Relaxed point defects in LiPb3SiSe4Br3 (P-3)

Each is one defect in a periodic cell, named by the atoms that it adds and removes. Nearby atoms may have rearranged, and its site needn't be the most stable one. Unless it was free, the lattice is the bulk crystal's, which may come from another functional.

As in place of one Se atom (AsBr12Li4Pb12Se15Si4, charge +1), loosely relaxed in r2SCAN:
48
Lattice="11.6625 0 0 5.8313 10.1 0 0 0 12.7816" pbc="T T T"
Se 10.096 6.59 0.026
Pb 14.212 7.755 0.547
Se 5.5 1.272 0.848
Pb 11.628 4.178 0.867
Se 4.368 4.797 0.953
Se 7.947 3.981 1.103
Br 9.496 0.41 1.545
Pb 9.114 9.317 1.602
Br 1.574 1.766 1.686
Si 5.882 3.318 1.795
Br 6.516 7.854 1.797
As 11.465 7.511 1.946
Li 17.282 10.046 3.234
Se 5.751 3.168 4.038
Si 11.459 6.633 4.19
Br 8.15 9.668 4.589
Br 10.746 1.962 4.829
Br 15.884 8.189 4.841
Se 13.081 5.217 4.987
Se 11.981 8.707 5.036
Se 9.548 5.953 5.227
Pb 6.219 5.753 5.478
Pb 7.772 1.471 5.678
Pb 3.295 2.406 5.704
Li 17.156 9.983 6.524
Pb 11.168 4.063 6.934
Pb 13.864 7.492 6.875
Pb 9.588 8.322 7.007
Se 7.788 3.912 7.266
Se 5.304 1.203 7.446
Se 4.199 4.719 7.365
Br 6.726 7.836 7.81
Br 9.156 0.105 7.976
Br 1.288 1.579 7.952
Si 5.795 3.306 8.183
Se 10.997 6.471 8.979
Li 6.385 9.67 9.577
Se 5.982 3.467 10.426
Si 11.754 6.899 11.063
Br 16.401 8.394 11.132
Se 12.586 8.934 11.297
Br 10.927 2.503 11.385
Br 8.224 9.768 11.371
Se 13.365 5.399 11.693
Pb 3.581 2.593 11.861
Pb 8.014 1.749 12.011
Pb 6.503 6.03 12.186
Li 11.645 0.146 12.674
